Relaxed structures from a DFT study of N on O's site in amorphous In-Ga-Zn oxide (In:Ga:Zn = 1:4:1)

They can include metastable forms and reference structures, such as a clean host or a free molecule. Learned potentials proposed many of the starting structures, and made any amorphous part.

A periodic cell (Ga48In12NO101Zn12, charge -1), relaxed in HSE06:
174
Lattice="12.8658 0 0 0 12.8658 0 0 0 12.8658" pbc="T T T"
O 10.309 1.51 0.1
O 4.745 6.385 0.099
O 12.515 3.522 0.366
Ga 9.714 6.669 0.371
O 7.42 1.966 0.49
O 1.734 6.901 0.614
O 4.219 0.493 0.726
Ga 8.742 0.684 0.661
Ga 7.962 3.883 0.794
Zn 4.728 4.554 0.811
O 11.504 6.926 0.82
In 6.569 7.2 0.808
Ga 4.131 11.334 0.774
O 9.628 4.803 0.928
O 0.112 9.253 0.877
Zn 7.416 10.388 0.994
O 2.236 11.665 1.065
Ga 5.713 1.571 1.243
Ga 11.557 2.212 1.28
Zn 12.08 5.151 1.279
In 2.026 0.892 1.396
O 6.69 5.174 1.551
O 6.181 9.038 1.697
O 12.807 0.946 1.772
O 3.11 4.457 1.883
Ga 1.983 5.864 2.094
O 9.06 10.074 2.07
O 9.076 6.977 2.235
O 5.37 3.028 2.291
O 9.269 0.36 2.421
Ga 12.495 9.557 2.558
O 4.435 10.993 2.588
O 11.735 11.307 2.576
O 6.407 0.486 2.655
O 8.163 3.366 2.693
Ga 9.907 11.536 2.734
O 11.018 3.054 2.803
O 0.413 5.268 2.782
O 2.482 2.043 3.016
Ga 9.492 8.522 3.036
In 9.48 5.026 3.095
O 2.939 7.093 3.111
Zn 2.539 10.945 3.053
Ga 12.775 12.673 3.219
Ga 3.802 3.342 3.27
Ga 6.537 4.269 3.36
Ga 5.256 9.351 3.37
O 1.225 9.666 3.435
O 11.209 8.811 3.627
O 1.662 12.562 3.666
In 8.059 1.533 3.837
O 5.747 7.55 3.848
Ga 5.645 12.31 3.959
O 4.836 4.754 4.057
Ga 4.303 6.444 4.17
O 6.417 10.641 4.195
Ga 2.106 8.279 4.344
Ga 11.321 2.258 4.422
O 7.665 5.505 4.354
O 8.365 8.64 4.529
O 9.469 11.415 4.54
O 11.763 0.427 4.593
Ga 2.788 0.962 4.559
O 10.705 5.643 4.568
O 0.475 7.485 4.705
O 4.203 2.181 4.766
In 12.835 5.428 4.835
N 3.693 9.313 4.819
O 6.894 3.057 4.95
Ga 7.264 7.2 5.028
Ga 8.001 10.378 5.037
O 4.067 12.415 4.982
O 9.659 2.052 5.169
O 6.787 0.409 5.285
O 12.525 3.268 5.316
Ga 12.053 8.702 5.428
Ga 10.953 11.872 5.594
O 3.436 6.815 5.739
O 12.208 10.574 5.735
Ga 5.696 1.934 5.778
O 1.771 4.794 5.926
Ga 3.589 10.874 5.931
Zn 7.713 4.416 6.129
O 1.896 1.475 6.154
Ga 1.12 3.167 6.417
Ga 10.247 6.025 6.356
O 6.179 7.601 6.502
O 10.681 8.072 6.484
Ga 4.47 8.311 6.467
O 8.516 6.763 6.597
O 1.9 11.415 6.595
O 8.059 10.622 6.83
O 9.474 4.314 6.93
O 12.023 5.797 6.875
Ga 9.79 2.51 6.988
O 0.525 8.603 6.957
Zn 7.947 12.703 6.99
O 4.776 10.101 7.131
O 10.248 12.541 7.099
Ga 2.735 5.913 7.234
Zn 9.115 8.812 7.24
Ga 0.571 10.348 7.429
Ga 1.967 0.208 7.473
O 5.223 2.224 7.501
O 6.505 5.005 7.525
O 8.307 1.655 7.639
O 11.289 2.004 7.935
Ga 7.184 6.748 7.943
Ga 12.749 7.145 7.87
O 3.803 7.549 8.048
O 3.563 4.453 8.073
O 6.409 12.516 8.223
O 0.976 3.228 8.273
O 3.552 12.622 8.316
Ga 5.364 3.929 8.433
In 6.426 10.426 8.379
Ga 11.518 12.825 8.386
O 1.437 6.363 8.538
O 12.08 10.895 8.547
O 0.551 0.309 8.616
O 7.654 8.644 8.562
Ga 5.093 0.863 8.854
Ga 12.129 3.224 9.006
O 1.913 9.992 8.971
Ga 2.56 3.471 9.257
O 11.73 7.687 9.318
Ga 3.057 8.552 9.341
Ga 8.027 1.663 9.437
O 11.192 4.681 9.549
O 7.865 6.366 9.63
Ga 3.103 11.325 9.559
O 3.596 2.044 9.69
O 6.415 2.517 9.7
O 4.331 9.961 9.864
O 9.291 2.802 10.129
O 10.995 0.069 10.154
O 5.191 4.757 10.169
In 8.984 4.807 10.332
In 11.949 9.685 10.261
Ga 11.568 6.241 10.442
O 8.233 0.167 10.468
Zn 1.693 6.133 10.504
O 6.92 10.452 10.487
O 12.522 2.287 10.65
In 8.169 8.344 10.646
O 9.865 9.778 10.612
In 0.464 0.209 10.744
O 5.298 0.161 10.673
Zn 9.582 11.636 10.655
O 1.958 4.175 10.845
O 3.178 7.363 10.76
Zn 5.001 6.486 10.906
O 2.454 12.219 11.017
Zn 10.567 1.744 11.07
Ga 6.059 3.519 11.212
O 0.632 8.718 11.312
Ga 6.816 12.134 11.326
O 9.987 6.34 11.354
O 6.051 8.071 11.376
Ga 5.269 9.72 11.446
In 3.721 1.195 11.581
O 0.091 6.05 11.567
O 12.672 11.343 11.554
Ga 0.782 3.222 11.855
O 7.56 4.324 11.887
O 1.72 1.635 12.304
O 4.941 2.844 12.497
In 1.385 10.38 12.457
O 3.534 9.69 12.63
O 8.326 7.828 12.716
O 5.703 11.105 12.66
Ga 0.146 7.599 12.779
Zn 3.309 7.725 12.777
O 8.137 11.964 12.82
